Relaxed crystal structures

PbSn5O12 (Cmmm), relaxed in r2SCAN+rVV10:
{"group": "Cmmm", "cell": {"a": 6.763, "b": 6.75, "c": 9.699}, "sites": [["Pb", "2a", 0, 0, 0], ["Sn", "4k", 0, 0, 0.3364], ["Sn", "2c", 0.5, 0, 0.5], ["Sn", "4l", 0, 0.5, 0.1704], ["O", "4g", 0.3145, 0, 0], ["O", "8o", 0.3056, 0, 0.3354], ["O", "8n", 0, 0.1976, 0.1751], ["O", "4j", 0, 0.1945, 0.5]]}

PbSn3O8 (P2), relaxed in r2SCAN+rVV10:
{"group": "P2", "cell": {"a": 4.79, "b": 5.784, "c": 5.286, "beta": 89.21}, "sites": [["Pb", "1a", 0, 0.168, 0], ["Sn", "1b", 0, 0.8238, 0.5], ["Sn", "1c", 0.5, 0.6627, 0], ["Sn", "1d", 0.5, 0.3321, 0.5], ["O", "2e", 0.2801, 0.3959, 0.1792], ["O", "2e", 0.2355, 0.0962, 0.6593], ["O", "2e", 0.7345, 0.5995, 0.3238], ["O", "2e", 0.7665, 0.8818, 0.8238]]}

CdSn2O5 (Cmcm), relaxed in r2SCAN+rVV10:
{"group": "Cmcm", "cell": {"a": 3.917, "b": 10.687, "c": 10.666}, "sites": [["Cd", "4c", 0, 0.1895, 0.25], ["Sn", "8f", 0, 0.1333, 0.5639], ["O", "4c", 0, 0.7998, 0.25], ["O", "8f", 0, 0.0482, 0.1082], ["O", "8f", 0, 0.3075, 0.0524]]}

PbSn7O16 (Fmmm), relaxed in r2SCAN+rVV10:
{"group": "Fmmm", "cell": {"a": 13.503, "b": 13.485, "c": 6.446}, "sites": [["Pb", "4a", 0, 0, 0], ["Sn", "4b", 0, 0, 0.5], ["Sn", "8c", 0, 0.25, 0.25], ["Sn", "8d", 0.25, 0, 0.25], ["Sn", "8e", 0.25, 0.25, 0], ["O", "8g", 0.1568, 0, 0], ["O", "8g", 0.3471, 0, 0], ["O", "16o", 0.097, 0.2468, 0], ["O", "16m", 0, 0.0991, 0.2604], ["O", "16k", 0.25, 0.1531, 0.25]]}

PbSn7O16 (Cmmm), relaxed in r2SCAN+rVV10:
{"group": "Cmmm", "cell": {"a": 6.749, "b": 6.74, "c": 12.898}, "sites": [["Pb", "2a", 0, 0, 0], ["Sn", "4k", 0, 0, 0.2535], ["Sn", "2d", 0, 0, 0.5], ["Sn", "4l", 0, 0.5, 0.1282], ["Sn", "4l", 0, 0.5, 0.3762], ["O", "4g", 0.3145, 0, 0], ["O", "8o", 0.3055, 0, 0.2524], ["O", "4h", 0.3058, 0, 0.5], ["O", "8n", 0, 0.1976, 0.1319], ["O", "8n", 0, 0.1944, 0.3767]]}

PbSn7O16 (P2), relaxed in r2SCAN+rVV10:
{"group": "P2", "cell": {"a": 9.509, "b": 5.755, "c": 5.256, "beta": 89.59}, "sites": [["Pb", "1a", 0, 0.1711, 0], ["Sn", "1b", 0, 0.8234, 0.5], ["Sn", "1c", 0.5, 0.1624, 0], ["Sn", "1d", 0.5, 0.8342, 0.5], ["Sn", "2e", 0.2528, 0.664, 0.0028], ["Sn", "2e", 0.2535, 0.3329, 0.5046], ["O", "2e", 0.1403, 0.3993, 0.1834], ["O", "2e", 0.1198, 0.0962, 0.6604], ["O", "2e", 0.865, 0.5995, 0.3206], ["O", "2e", 0.8824, 0.8837, 0.8223], ["O", "2e", 0.6344, 0.3896, 0.1676], ["O", "2e", 0.6134, 0.1059, 0.6705], ["O", "2e", 0.3675, 0.6061, 0.3315], ["O", "2e", 0.3857, 0.891, 0.8302]]}
